Relaxed point defects in Ga7Te10 (R32)

Each is one defect in a periodic cell, named by the atoms that it adds and removes. Nearby atoms may have rearranged, and its site needn't be the most stable one. Unless it was free, the lattice is the bulk crystal's, which may come from another functional.

Mn in place of one Ga atom (Ga27MnTe40, charge +1, atomic moments summing to 4.5 μB), loosely relaxed in r2SCAN+rVV10:
68
Lattice="-7.1944 -12.461 0 -14.3887 0 0 0 -8.3073 -11.9242" pbc="T T T"
Te -13.16 -20.738 -11.916
Te -4.448 -14.883 -11.016
Te -17.348 -19.065 -10.865
Ga -14.698 -19.005 -10.779
Te -10.828 -17.861 -10.81
Ga -12.22 -15.613 -10.807
Te -14.938 -12.831 -10.776
Ga -14.253 -8.175 -10.735
Ga -16.21 -15.121 -10.618
Mn -2.798 -11.326 -10.572
Ga -10.233 -9.259 -10.466
Ga -8.471 -16.649 -10.441
Te -2.254 -8.815 -9.755
Te -12.625 -10 -9.663
Te -20.955 -18.281 -9.59
Te -8.431 -14.593 -8.918
Te -4.633 -12.488 -8.88
Te -8.483 -10.335 -8.929
Te -12.598 -14.927 -8.25
Te -6.603 -6.592 -8.257
Te -16.655 -16.077 -8.157
Ga -10.206 -15.67 -7.414
Ga -17.187 -13.649 -7.367
Ga -16.213 -9.794 -7.354
Ga -8.482 -8.266 -7.426
Ga -14.245 -16.686 -7.112
Te -15.011 -12.157 -7.101
Ga -12.217 -9.337 -7.101
Te -10.846 -7.073 -7.057
Ga -14.69 -5.932 -7.091
Te -2.947 -5.864 -6.995
Te -4.443 -10.067 -6.88
Te -14.466 -8.36 -5.982
Te -7.306 -12.557 -5.932
Te -11.478 -11.521 -5.922
Te -13.176 -4.248 -5.843
Ga -5.058 -11.675 -4.871
Te -7.938 -8.735 -4.853
Te -10.164 -14.974 -4.848
Ga -7.518 -14.936 -4.762
Te -17.948 -13.836 -4.842
Ga -9.204 -11.064 -4.774
Ga -7.122 -4.231 -4.638
Ga -15.61 -12.528 -4.517
Ga -10.163 -7.292 -4.479
Ga -3.036 -5.137 -4.427
Te -9.539 -4.847 -3.687
Te -13.776 -14.241 -3.647
Te -5.387 -5.977 -3.523
Te -15.671 -10.41 -3.079
Te -11.952 -8.328 -2.97
Te -15.697 -6.186 -2.844
Te -5.373 -10.663 -2.451
Te -13.787 -2.354 -2.264
Te -9.552 -11.781 -2.23
Ga -17.41 -11.471 -1.517
Ga -10.145 -9.331 -1.452
Ga -15.632 -4.069 -1.387
Ga -7.122 -12.37 -1.283
Te -3.573 -2.781 -1.234
Te -7.9 -7.913 -1.091
Ga -9.168 -5.587 -1.144
Ga -5.026 -4.935 -1.096
Ga -7.492 -1.695 -1.149
Te -10.134 -1.638 -1.121
Te -11.463 -5.132 -0.058
Te -14.459 -8.305 -0.001
Te -7.277 -4.081 -0.001

Mn in place of one Ga atom (Ga27MnTe40, charge +3, atomic moments summing to 4.4 μB), loosely relaxed in r2SCAN+rVV10:
68
Lattice="-7.1944 -12.461 0 -14.3887 0 0 0 -8.3073 -11.9242" pbc="T T T"
Te -4.495 -14.877 -10.995
Ga -12.282 -15.807 -10.873
Te -17.421 -19.123 -10.845
Ga -14.782 -19.068 -10.783
Te -10.802 -17.973 -10.838
Te -15.018 -12.785 -10.816
Ga -16.258 -15.112 -10.633
Ga -8.461 -16.663 -10.46
Ga -2.797 -11.283 -10.54
Mn -14.111 -8.379 -10.451
Ga -10.215 -9.31 -10.405
Te -2.292 -8.892 -9.728
Te -20.965 -18.278 -9.607
Te -12.451 -10.265 -9.386
Te -8.546 -14.53 -9.048
Te -4.6 -12.468 -8.936
Te -8.4 -10.332 -8.887
Te -12.581 -14.852 -8.42
Te -6.582 -6.554 -8.309
Te -16.645 -16.048 -8.168
Ga -10.235 -15.648 -7.472
Ga -17.153 -13.629 -7.361
Ga -8.431 -8.244 -7.431
Ga -16.241 -9.787 -7.283
Ga -14.199 -16.623 -7.21
Ga -14.716 -5.834 -7.151
Te -14.995 -12.122 -7.074
Te -10.789 -6.979 -7.089
Ga -12.263 -9.161 -7.018
Te -2.981 -5.823 -7.045
Te -4.467 -10.041 -6.895
Te -7.375 -12.519 -6
Te -14.544 -8.245 -5.964
Te -13.195 -4.16 -5.926
Te -11.667 -10.729 -4.964
Te -10.211 -14.931 -4.899
Te -18 -13.831 -4.878
Ga -5.095 -11.656 -4.903
Te -7.797 -8.643 -4.851
Ga -7.561 -14.904 -4.807
Ga -6.999 -4.144 -4.729
Ga -9.029 -10.982 -4.635
Ga -9.967 -7.156 -4.589
Ga -15.676 -12.519 -4.506
Ga -3.024 -5.103 -4.476
Te -9.441 -4.745 -3.775
Te -13.794 -14.186 -3.649
Te -5.365 -5.921 -3.536
Te -15.687 -10.42 -3.053
Te -11.774 -8.329 -2.995
Te -15.73 -6.202 -2.878
Te -5.372 -10.673 -2.494
Te -13.795 -2.387 -2.354
Te -9.391 -11.883 -2.184
Ga -17.457 -11.492 -1.516
Ga -15.629 -4.058 -1.485
Ga -9.946 -9.486 -1.399
Ga -9.048 -5.652 -1.3
Ga -7.572 -1.687 -1.169
Ga -6.93 -12.441 -1.076
Te -7.789 -7.965 -1.114
Ga -5.077 -4.946 -1.081
Te -3.603 -2.781 -1.124
Te -10.21 -1.678 -1.074
Te -11.661 -5.856 -0.926
Te -13.21 -12.442 -0.025
Te -14.573 -8.36 -0.021
Te -7.361 -4.09 -0.006

Mn in place of one Ga atom (Ga27MnTe40, charge +4), loosely relaxed in r2SCAN+rVV10:
68
Lattice="-7.1944 -12.461 0 -14.3887 0 0 0 -8.3073 -11.9242" pbc="T T T"
Te -7.361 -12.403 -11.902
Te -6.004 -8.347 -11.877
Te -4.476 -14.871 -10.977
Te -17.384 -19.043 -10.865
Ga -12.278 -15.797 -10.869
Ga -14.746 -19.054 -10.798
Te -10.812 -17.97 -10.844
Te -14.974 -12.817 -10.805
Ga -16.233 -15.133 -10.623
Ga -8.481 -16.678 -10.497
Ga -2.747 -11.321 -10.545
Ga -10.255 -9.206 -10.477
Mn -14.314 -8.291 -10.523
Te -21.054 -18.477 -9.68
Te -2.19 -8.886 -9.738
Te -12.698 -9.905 -9.608
Te -8.44 -14.614 -8.997
Te -4.57 -12.468 -8.95
Te -8.686 -10.388 -8.826
Te -12.551 -14.86 -8.408
Te -6.582 -6.588 -8.315
Te -16.62 -16.047 -8.153
Ga -10.212 -15.676 -7.467
Ga -8.477 -8.234 -7.454
Ga -17.128 -13.621 -7.359
Ga -14.176 -16.645 -7.206
Ga -16.235 -9.796 -7.212
Te -14.957 -12.118 -7.082
Te -10.82 -6.948 -7.098
Ga -14.711 -5.875 -7.104
Ga -12.296 -9.148 -7.039
Te -2.975 -5.854 -7.038
Te -4.463 -10.018 -6.882
Te -7.347 -12.508 -5.99
Te -14.546 -8.259 -5.902
Te -13.177 -4.161 -5.936
Te -11.641 -10.752 -5
Te -10.194 -14.95 -4.896
Te -17.973 -13.817 -4.873
Ga -5.077 -11.647 -4.87
Te -7.797 -8.62 -4.883
Ga -7.547 -14.896 -4.798
Ga -9.012 -10.961 -4.652
Ga -6.977 -4.152 -4.727
Ga -9.974 -7.138 -4.605
Ga -15.632 -12.527 -4.506
Ga -3.015 -5.122 -4.464
Te -9.425 -4.732 -3.781
Te -13.76 -14.195 -3.644
Te -5.357 -5.935 -3.524
Te -15.668 -10.421 -3.055
Te -11.769 -8.31 -2.993
Te -15.711 -6.218 -2.875
Te -5.4 -10.717 -2.417
Te -13.791 -2.386 -2.302
Te -9.428 -11.871 -2.189
Ga -17.435 -11.474 -1.519
Ga -15.617 -4.089 -1.468
Ga -9.95 -9.467 -1.405
Ga -9.029 -5.644 -1.31
Ga -7.543 -1.711 -1.167
Te -7.778 -7.967 -1.127
Ga -5.085 -4.949 -1.072
Te -3.582 -2.797 -1.113
Te -10.182 -1.659 -1.095
Ga -7.017 -12.474 -1.009
Te -11.648 -5.867 -0.942
Te -14.544 -8.355 -0.039

Ni in place of one Ga atom (Ga27NiTe40, charge -1, atomic moments summing to 1.6 μB), relaxed in r2SCAN+rVV10:
68
Lattice="-7.1944 -12.461 0 -14.3887 0 0 0 -8.3073 -11.9242" pbc="T T T"
Te -13.135 -20.755 -11.917
Te -14.383 -16.624 -11.902
Te -17.309 -19.098 -10.801
Te -10.772 -17.858 -10.801
Ga -12.179 -15.622 -10.764
Ga -16.339 -15.216 -10.756
Te -15.118 -12.866 -10.803
Ga -14.655 -19.012 -10.749
Ga -14.367 -8.217 -10.659
Ga -2.954 -11.419 -10.453
Ga -8.373 -16.675 -10.408
Ga -10.236 -9.288 -10.428
Te -2.364 -8.977 -9.666
Te -12.644 -10.014 -9.647
Te -21.014 -18.38 -9.443
Te -8.532 -14.518 -9.028
Te -4.729 -12.521 -8.967
Te -8.424 -10.318 -8.935
Te -16.745 -15.973 -8.22
Te -12.586 -14.887 -8.238
Te -6.579 -6.556 -8.231
Ga -10.169 -15.696 -7.436
Ga -17.331 -13.519 -7.421
Ga -8.448 -8.255 -7.414
Ga -14.345 -16.606 -7.206
Te -15.113 -12.084 -7.079
Ga -16.324 -9.716 -7.12
Ga -12.256 -9.305 -7.082
Te -10.809 -7.073 -7.071
Te -2.834 -5.851 -7.093
Ni -14.641 -5.893 -6.953
Te -20.374 -16.416 -6.309
Te -4.252 -9.303 -6.034
Te -14.437 -8.276 -6.004
Te -7.216 -12.451 -5.931
Te -11.452 -11.499 -5.949
Te -10.081 -14.962 -4.859
Ga -7.417 -14.884 -4.832
Te -17.978 -13.723 -4.843
Ga -4.995 -11.469 -4.838
Ga -9.177 -11.058 -4.797
Te -7.919 -8.719 -4.83
Ga -7.159 -4.15 -4.735
Ga -3.001 -5.156 -4.556
Ga -15.639 -12.492 -4.49
Ga -10.136 -7.277 -4.496
Te -13.789 -14.215 -3.663
Te -5.414 -5.892 -3.696
Te -9.543 -4.821 -3.696
Te -15.623 -10.406 -2.993
Te -11.912 -8.339 -2.986
Te -15.564 -6.135 -3.026
Te -9.548 -11.809 -2.253
Te -5.407 -10.732 -2.306
Te -13.775 -2.375 -2.286
Ga -17.391 -11.461 -1.464
Ga -15.611 -4.102 -1.469
Ga -10.121 -9.351 -1.447
Ga -7.157 -12.437 -1.211
Ga -9.147 -5.584 -1.159
Ga -4.979 -5.176 -1.164
Te -7.893 -7.922 -1.095
Te -3.592 -2.919 -1.124
Ga -7.438 -1.755 -1.132
Te -10.084 -1.648 -1.086
Te -11.463 -5.158 -0.082
Te -18.601 -7.365 -0.009
Te -7.182 -4.171 -0.024

Ni in place of one Ga atom (Ga27NiTe40, charge +1, atomic moments summing to 1.6 μB), loosely relaxed in r2SCAN+rVV10:
68
Lattice="-7.1944 -12.461 0 -14.3887 0 0 0 -8.3073 -11.9242" pbc="T T T"
Te -14.462 -16.576 -11.917
Te -7.302 -12.398 -11.917
Te -4.457 -14.945 -11.014
Te -17.349 -19.06 -10.88
Ga -14.7 -18.983 -10.789
Te -10.831 -17.873 -10.822
Ga -12.213 -15.615 -10.789
Ga -14.208 -8.158 -10.776
Te -15.133 -12.711 -10.726
Ga -16.202 -15.102 -10.588
Ga -10.22 -9.253 -10.475
Ga -8.484 -16.649 -10.443
Ni -2.838 -11.258 -10.402
Te -2.2 -8.902 -9.863
Te -12.615 -9.997 -9.685
Te -20.959 -18.274 -9.601
Te -4.562 -12.593 -9.059
Te -8.458 -14.589 -8.919
Te -8.468 -10.332 -8.944
Te -6.593 -6.591 -8.268
Te -12.599 -14.924 -8.237
Te -16.634 -16.091 -8.138
Ga -10.212 -15.671 -7.39
Ga -17.185 -13.653 -7.386
Ga -16.218 -9.805 -7.399
Ga -8.469 -8.265 -7.438
Ga -14.229 -16.696 -7.097
Te -15.001 -12.164 -7.106
Ga -12.198 -9.333 -7.124
Te -10.832 -7.067 -7.077
Ga -14.678 -5.926 -7.095
Te -2.94 -5.865 -6.989
Te -4.43 -10.036 -6.944
Te -7.278 -12.547 -5.954
Te -11.453 -11.527 -5.966
Te -14.459 -8.367 -6.024
Te -13.155 -4.223 -5.884
Te -17.945 -13.815 -4.86
Ga -5.018 -11.627 -4.93
Te -7.922 -8.718 -4.862
Te -10.14 -14.972 -4.81
Ga -7.492 -14.922 -4.773
Ga -9.186 -11.053 -4.809
Ga -7.102 -4.233 -4.622
Ga -15.595 -12.529 -4.523
Ga -10.156 -7.287 -4.496
Ga -3.011 -5.138 -4.415
Te -9.537 -4.841 -3.698
Te -13.756 -14.242 -3.641
Te -5.357 -5.959 -3.49
Te -15.652 -10.406 -3.087
Te -11.948 -8.339 -2.997
Te -15.653 -6.168 -2.849
Te -5.355 -10.642 -2.493
Te -9.54 -11.793 -2.267
Te -13.769 -2.346 -2.272
Ga -17.404 -11.461 -1.536
Ga -10.151 -9.35 -1.472
Ga -15.624 -4.051 -1.391
Ga -7.097 -12.349 -1.323
Ga -9.203 -5.573 -1.15
Te -7.929 -7.898 -1.093
Ga -5.024 -4.933 -1.057
Ga -7.485 -1.7 -1.148
Te -10.127 -1.63 -1.129
Te -3.543 -2.799 -0.952
Te -11.503 -5.129 -0.054
Te -13.165 -12.414 -0.005

Ni in place of one Ga atom (Ga27NiTe40, charge -3), relaxed in r2SCAN+rVV10:
68
Lattice="-7.1944 -12.461 0 -14.3887 0 0 0 -8.3073 -11.9242" pbc="T T T"
Te -14.394 -16.609 -11.869
Te -4.26 -15.659 -11.898
Te -5.916 -8.311 -11.9
Te -17.288 -19.115 -10.798
Ga -14.654 -19.029 -10.767
Te -10.776 -17.854 -10.807
Ga -12.162 -15.618 -10.783
Ga -16.368 -15.18 -10.757
Te -15.126 -12.853 -10.789
Ga -8.339 -16.697 -10.414
Ga -2.961 -11.339 -10.408
Ga -10.296 -9.336 -10.391
Ni -14.376 -8.32 -10.383
Te -20.983 -18.512 -9.722
Te -12.714 -9.984 -9.7
Te -2.258 -8.925 -9.732
Te -8.446 -14.556 -8.962
Te -4.75 -12.521 -8.956
Te -8.396 -10.317 -8.93
Te -12.6 -14.876 -8.251
Te -16.759 -15.954 -8.213
Te -6.58 -6.53 -8.231
Ga -10.186 -15.635 -7.431
Ga -17.34 -13.485 -7.416
Ga -8.429 -8.261 -7.415
Ga -14.364 -16.592 -7.202
Ga -16.384 -9.67 -7.224
Ga -12.205 -9.39 -7.196
Ga -14.546 -5.904 -7.213
Te -15.124 -12.05 -7.079
Te -10.805 -7.093 -7.086
Te -2.845 -5.81 -7.076
Te -4.253 -9.288 -5.986
Te -14.387 -8.319 -6.033
Te -7.195 -12.454 -5.921
Te -11.439 -11.535 -5.927
Te -13.115 -4.16 -5.922
Te -10.083 -14.959 -4.854
Ga -7.411 -14.861 -4.766
Te -17.99 -13.696 -4.841
Ga -5.01 -11.433 -4.763
Te -7.932 -8.714 -4.832
Ga -9.179 -11.08 -4.748
Ga -7.175 -4.137 -4.731
Ga -15.639 -12.48 -4.504
Ga -10.158 -7.286 -4.513
Ga -2.995 -5.138 -4.51
Te -13.791 -14.206 -3.67
Te -5.421 -5.884 -3.708
Te -9.559 -4.821 -3.711
Te -15.589 -10.431 -2.967
Te -11.936 -8.302 -2.976
Te -15.642 -6.179 -2.946
Te -5.435 -10.769 -2.258
Te -13.818 -2.315 -2.254
Te -9.501 -11.782 -2.23
Ga -17.43 -11.44 -1.471
Ga -10.141 -9.379 -1.472
Ga -15.573 -4.071 -1.466
Ga -9.162 -5.589 -1.169
Ga -4.97 -5.159 -1.162
Te -7.918 -7.912 -1.124
Te -3.588 -2.914 -1.121
Ga -7.451 -1.734 -1.132
Te -10.081 -1.636 -1.093
Ga -7.143 -12.45 -0.706
Te -7.196 -4.165 -0.051
Te -11.447 -5.124 -0.044

Ni in place of one Ga atom (Ga27NiTe40, charge -2, atomic moments summing to 0.8 μB), loosely relaxed in r2SCAN+rVV10:
68
Lattice="-7.1944 -12.461 0 -14.3887 0 0 0 -8.3073 -11.9242" pbc="T T T"
Te -14.401 -16.614 -11.887
Te -4.27 -15.672 -11.91
Te -5.91 -8.31 -11.919
Te -17.277 -19.121 -10.804
Ga -14.64 -19.03 -10.777
Te -10.79 -17.839 -10.818
Ga -12.183 -15.603 -10.793
Ga -16.381 -15.205 -10.767
Te -15.143 -12.874 -10.794
Ga -8.377 -16.664 -10.442
Ga -2.984 -11.386 -10.428
Ga -10.262 -9.336 -10.425
Ni -14.391 -8.332 -10.386
Te -20.985 -18.455 -9.771
Te -12.683 -10.032 -9.762
Te -2.333 -8.95 -9.765
Te -8.451 -14.54 -8.981
Te -4.765 -12.535 -8.958
Te -8.393 -10.329 -8.947
Te -12.606 -14.868 -8.257
Te -16.762 -15.961 -8.219
Te -6.574 -6.533 -8.243
Ga -10.189 -15.617 -7.445
Ga -17.343 -13.493 -7.428
Ga -8.415 -8.271 -7.433
Ga -14.364 -16.595 -7.214
Ga -16.386 -9.673 -7.239
Ga -12.215 -9.365 -7.232
Ga -14.566 -5.895 -7.243
Te -15.127 -12.041 -7.103
Te -10.794 -7.096 -7.114
Te -2.853 -5.796 -7.096
Te -14.392 -8.309 -6.065
Te -20.312 -16.608 -5.97
Te -4.252 -9.285 -5.994
Te -7.194 -12.458 -5.91
Te -11.441 -11.502 -5.946
Te -10.082 -14.954 -4.861
Ga -7.417 -14.866 -4.764
Te -17.979 -13.696 -4.848
Ga -5.002 -11.441 -4.768
Ga -9.169 -11.068 -4.758
Te -7.928 -8.711 -4.842
Ga -7.177 -4.141 -4.746
Ga -15.628 -12.47 -4.518
Ga -10.166 -7.295 -4.527
Ga -2.997 -5.138 -4.521
Te -13.783 -14.204 -3.697
Te -5.42 -5.889 -3.729
Te -9.566 -4.825 -3.738
Te -15.594 -10.42 -2.983
Te -11.947 -8.313 -2.995
Te -15.635 -6.187 -2.97
Te -9.51 -11.793 -2.218
Te -5.433 -10.771 -2.241
Te -13.811 -2.34 -2.232
Ga -17.41 -11.445 -1.474
Ga -10.154 -9.366 -1.479
Ga -15.592 -4.1 -1.466
Ga -9.177 -5.576 -1.194
Ga -4.984 -5.18 -1.179
Ga -7.431 -1.737 -1.156
Te -7.934 -7.901 -1.141
Te -3.599 -2.938 -1.132
Te -10.062 -1.639 -1.117
Ga -7.161 -12.447 -0.775
Te -11.463 -5.123 -0.072
Te -7.202 -4.168 -0.071

Ni in place of one Ga atom (Ga27NiTe40, atomic moments summing to 0.9 μB), loosely relaxed in r2SCAN+rVV10:
68
Lattice="-7.1944 -12.461 0 -14.3887 0 0 0 -8.3073 -11.9242" pbc="T T T"
Te -14.461 -16.558 -11.9
Te -4.482 -14.947 -11.016
Te -17.34 -19.059 -10.869
Ga -14.689 -18.976 -10.797
Te -10.819 -17.872 -10.81
Ga -12.205 -15.612 -10.787
Te -15.182 -12.669 -10.734
Ga -14.286 -8.199 -10.732
Ga -16.234 -15.06 -10.606
Ni -2.933 -11.218 -10.573
Ga -10.219 -9.255 -10.473
Ga -8.465 -16.653 -10.433
Te -2.244 -8.951 -9.809
Te -12.61 -10.003 -9.679
Te -20.956 -18.299 -9.6
Te -4.493 -12.418 -9.088
Te -8.449 -10.326 -8.952
Te -8.436 -14.591 -8.917
Te -6.593 -6.579 -8.27
Te -12.593 -14.92 -8.239
Te -16.643 -16.049 -8.142
Ga -10.199 -15.677 -7.397
Ga -17.205 -13.588 -7.426
Ga -16.209 -9.791 -7.373
Ga -8.457 -8.266 -7.436
Ga -14.248 -16.678 -7.111
Te -14.989 -12.151 -7.104
Ga -12.2 -9.335 -7.12
Te -10.817 -7.075 -7.061
Ga -14.669 -5.947 -7.088
Te -2.927 -5.878 -7.006
Te -4.416 -9.976 -6.823
Te -7.271 -12.556 -5.956
Te -14.434 -8.368 -5.989
Te -11.452 -11.52 -5.941
Te -13.166 -4.221 -5.883
Te -17.941 -13.817 -4.882
Ga -5.022 -11.636 -4.899
Te -7.914 -8.739 -4.861
Te -10.146 -14.989 -4.826
Ga -7.497 -14.921 -4.761
Ga -9.174 -11.076 -4.794
Ga -7.096 -4.245 -4.636
Ga -15.594 -12.539 -4.536
Ga -10.141 -7.304 -4.482
Ga -3.027 -5.161 -4.431
Te -9.529 -4.853 -3.695
Te -13.761 -14.251 -3.641
Te -5.376 -6.002 -3.53
Te -15.651 -10.425 -3.078
Te -11.934 -8.345 -2.978
Te -15.662 -6.19 -2.872
Te -5.37 -10.67 -2.453
Te -13.771 -2.361 -2.27
Te -9.541 -11.794 -2.246
Ga -17.405 -11.467 -1.524
Ga -10.13 -9.346 -1.454
Ga -15.631 -4.08 -1.39
Ga -7.111 -12.383 -1.28
Te -7.912 -7.895 -1.086
Ga -9.189 -5.564 -1.139
Ga -4.987 -4.957 -1.086
Te -3.553 -2.811 -1.121
Ga -7.47 -1.705 -1.143
Te -10.115 -1.636 -1.129
Te -11.498 -5.126 -0.055
Te -13.151 -12.413 -0.003
Te -7.272 -4.093 -0.008

Ni in place of one Ga atom (Ga27NiTe40, charge +3, atomic moments summing to 1.6 μB), loosely relaxed in r2SCAN+rVV10:
68
Lattice="-7.1944 -12.461 0 -14.3887 0 0 0 -8.3073 -11.9242" pbc="T T T"
Te -18.618 -15.674 -11.909
Te -7.254 -12.497 -11.883
Te -5.967 -8.344 -11.858
Ga -12.247 -15.79 -10.87
Te -15.095 -12.857 -10.853
Te -17.346 -19.116 -10.77
Te -10.728 -17.94 -10.773
Ga -16.342 -15.192 -10.772
Ga -14.698 -19.066 -10.733
Ga -14.292 -8.515 -10.649
Ga -8.292 -16.855 -10.462
Ga -2.949 -11.443 -10.464
Ga -10.213 -9.281 -10.367
Te -2.331 -9.015 -9.676
Te -20.953 -18.574 -9.574
Te -12.527 -10.162 -9.431
Te -4.721 -12.497 -8.947
Te -8.436 -10.303 -8.823
Te -8.145 -14.785 -8.742
Te -12.528 -14.755 -8.455
Te -16.685 -15.936 -8.227
Te -6.543 -6.49 -8.244
Ga -10.311 -15.707 -7.425
Ga -17.304 -13.497 -7.435
Ga -8.394 -8.19 -7.379
Ga -14.272 -16.511 -7.257
Ga -16.356 -9.763 -7.134
Ni -14.656 -5.982 -7.137
Te -2.847 -5.826 -7.095
Te -15.085 -12.077 -7.037
Ga -12.292 -9.086 -7.014
Te -10.771 -6.935 -7.047
Te -20.893 -16.094 -6.845
Te -4.288 -9.31 -6.085
Te -7.295 -12.313 -5.954
Te -14.533 -8.226 -5.968
Te -11.684 -10.684 -4.976
Te -10.27 -14.885 -4.898
Ga -7.651 -14.684 -4.855
Te -18.056 -13.731 -4.888
Ga -4.984 -11.444 -4.815
Te -7.808 -8.606 -4.774
Ga -7.01 -4.041 -4.78
Ga -9.061 -10.927 -4.599
Ga -15.699 -12.518 -4.473
Ga -9.967 -7.127 -4.542
Ga -3.027 -5.122 -4.544
Te -9.433 -4.706 -3.756
Te -5.414 -5.869 -3.685
Te -13.817 -14.157 -3.585
Te -15.568 -6.129 -3.075
Te -15.69 -10.431 -2.989
Te -11.771 -8.337 -2.974
Te -13.79 -2.506 -2.458
Te -5.406 -10.763 -2.273
Te -9.439 -11.914 -2.153
Ga -15.685 -4.119 -1.498
Ga -17.409 -11.511 -1.426
Ga -9.941 -9.479 -1.366
Ga -9.012 -5.612 -1.286
Ga -6.992 -12.605 -1.21
Te -7.78 -7.963 -1.097
Ga -5.004 -5.175 -1.129
Te -3.639 -2.914 -1.114
Ga -7.516 -1.757 -1.071
Te -10.163 -1.707 -1.009
Te -11.617 -5.825 -0.885
Te -14.465 -8.396 -0.017

Ni in place of one Ga atom (Ga27NiTe40, charge +2, atomic moments summing to 2.2 μB), loosely relaxed in r2SCAN+rVV10:
68
Lattice="-7.1944 -12.461 0 -14.3887 0 0 0 -8.3073 -11.9242" pbc="T T T"
Te -7.165 -12.505 -11.892
Ga -16.174 -15.147 -10.866
Te -17.294 -19.088 -10.815
Ga -14.648 -19.049 -10.781
Te -10.741 -17.908 -10.8
Ga -12.11 -15.656 -10.785
Te -15.051 -12.774 -10.831
Ga -14.291 -8.429 -10.603
Ga -8.313 -16.875 -10.482
Ga -2.968 -11.411 -10.486
Ga -10.188 -9.275 -10.418
Te -2.348 -8.987 -9.681
Te -20.896 -18.525 -9.619
Te -12.524 -10.146 -9.54
Te -4.751 -12.579 -9.075
Te -8.419 -10.33 -8.884
Te -8.025 -15.174 -8.55
Te -16.794 -15.888 -8.397
Te -12.59 -14.809 -8.318
Te -6.576 -6.502 -8.269
Ga -17.317 -13.447 -7.493
Ga -10.293 -15.726 -7.391
Ga -8.407 -8.229 -7.421
Ga -14.42 -16.555 -7.304
Ni -0.409 -5.547 -7.335
Te -15.105 -12.039 -7.078
Ga -16.366 -9.697 -7.125
Ga -12.293 -9.129 -7.097
Te -10.753 -6.974 -7.089
Te -2.963 -5.875 -7.053
Te -14.512 -8.098 -6.16
Te -4.331 -9.339 -6.089
Te -7.266 -12.489 -5.964
Te -11.649 -11.014 -5.364
Te -13.862 -4.692 -5.12
Te -18.035 -13.756 -4.941
Te -10.279 -14.874 -4.838
Ga -5.014 -11.488 -4.839
Te -7.855 -8.675 -4.829
Ga -7.303 -4.039 -4.829
Ga -9.088 -11.006 -4.718
Ga -7.638 -14.759 -4.649
Ga -3.253 -5.066 -4.6
Ga -15.701 -12.49 -4.514
Ga -10.074 -7.239 -4.538
Te -13.859 -14.191 -3.669
Te -5.599 -5.816 -3.749
Te -9.605 -4.8 -3.677
Te -11.876 -8.43 -3.066
Te -15.66 -6.004 -3.073
Te -15.662 -10.391 -3.049
Te -5.375 -10.733 -2.296
Te -9.472 -11.821 -2.202
Te -13.737 -2.29 -2.241
Ga -17.362 -11.483 -1.468
Ga -10.06 -9.381 -1.437
Ga -15.61 -3.908 -1.428
Ga -5.011 -5.033 -1.272
Ga -9.082 -5.59 -1.172
Te -3.606 -2.797 -1.156
Ga -7.082 -12.402 -1.121
Te -7.849 -7.922 -1.114
Ga -7.447 -1.765 -1.11
Te -10.085 -1.667 -1.066
Te -17.912 -7.175 -0.868
Te -11.441 -5.239 -0.184
Te -14.282 -8.352 -0.009
Te -5.915 -0.013 -0.002
